Crystal record: TiRuCoAl (P4222)

This crystal was derived from TiRuCoAl (F-43m; itself a constructed crystal) by rearranging the Co and Ru atoms into a pattern of space group P4222.

How was it computed?
The geometry is from r2SCAN (VASP, 450 eV cutoff) under symmetry constraints. Single-point runs followed with MS1 (VASP). Values from the machine-learned potential SevenNet-0 follow a separate relaxation.

Computing times, on virtual CPUs of a shared AMD EPYC server
Method | k-points | One run
r2SCAN (VASP) | 5×5×5 | not given
r2SCAN (GPAW) | 5×5×5 | 58 min on 8 CPUs
MS1 (VASP) | 5×5×5 | not given
SevenNet-0 | n/a | under 1 s on 1 CPU
PBEsol+DMFT (w2dynamics) | 6×6×6 | not given
One run is the wall time to compute the 16-atom cell from scratch, at fixed geometry with those k-points, plus any analysis of its bands, orbitals and charges, which differs between methods. DMFT's k-points and times are for primitive cells, which can have fewer atoms, and one run covers its bands and all the iterations of its loop.

r2SCAN tends to overstate a metal's moments. MS1 is a meta-GGA “made simple”, with one fitted parameter. The spins were started parallel, and another order may lie lower.

Where are the atoms?
data_TiRuCoAl
_symmetry_space_group_name_H-M 'P4222'
_symmetry_Int_Tables_number 93
_cell_length_a 5.933
_cell_length_b 5.933
_cell_length_c 5.929
_cell_angle_alpha 90
_cell_angle_beta 90
_cell_angle_gamma 90
loop_
_atom_site_label
_atom_site_fract_x
_atom_site_fract_y
_atom_site_fract_z
Al1 0.2463 0.2463 0.75
Ti1 0.248 0.248 0.25
Co1 0 0.5 0
Co2 0 0 0
Ru1 0.5 0.5 0
Ru2 0.5 0 0

What does the calculation predict?
Property | Method and value
Formation energy (eV/atom) | r2SCAN gives −0.748, SevenNet-0 gives −0.735
Spin moment per atom (μB) | r2SCAN gives 0.03, MS1 gives 0.02
Volume per atom (Å³) | r2SCAN gives 13.04, SevenNet-0 gives 13.51
Bulk modulus (GPa) | SevenNet-0 gives 197

It has no band gap in r2SCAN, and the states at the Fermi level are mainly Co d, Ru d and Ti d. Dynamical mean-field theory (PBEsol+DMFT in w2dynamics; U = 7.3 eV and J = 0.88 eV on Co d; U = 4.7 eV and J = 0.62 eV on Ru d; U = 3.7 eV and J = 0.57 eV on Ti d) describes the paramagnet at 600 K. Such results depend on U and J. The paramagnet is a Fermi liquid. It has a mass enhancement of 1.4 and no large unscreened d moment.

What is known of its stability?
At 0 K, SevenNet-0 finds no imaginary vibration at the zone centre. In r2SCAN another ordering, of space group F-43m, lies 13 meV/atom lower.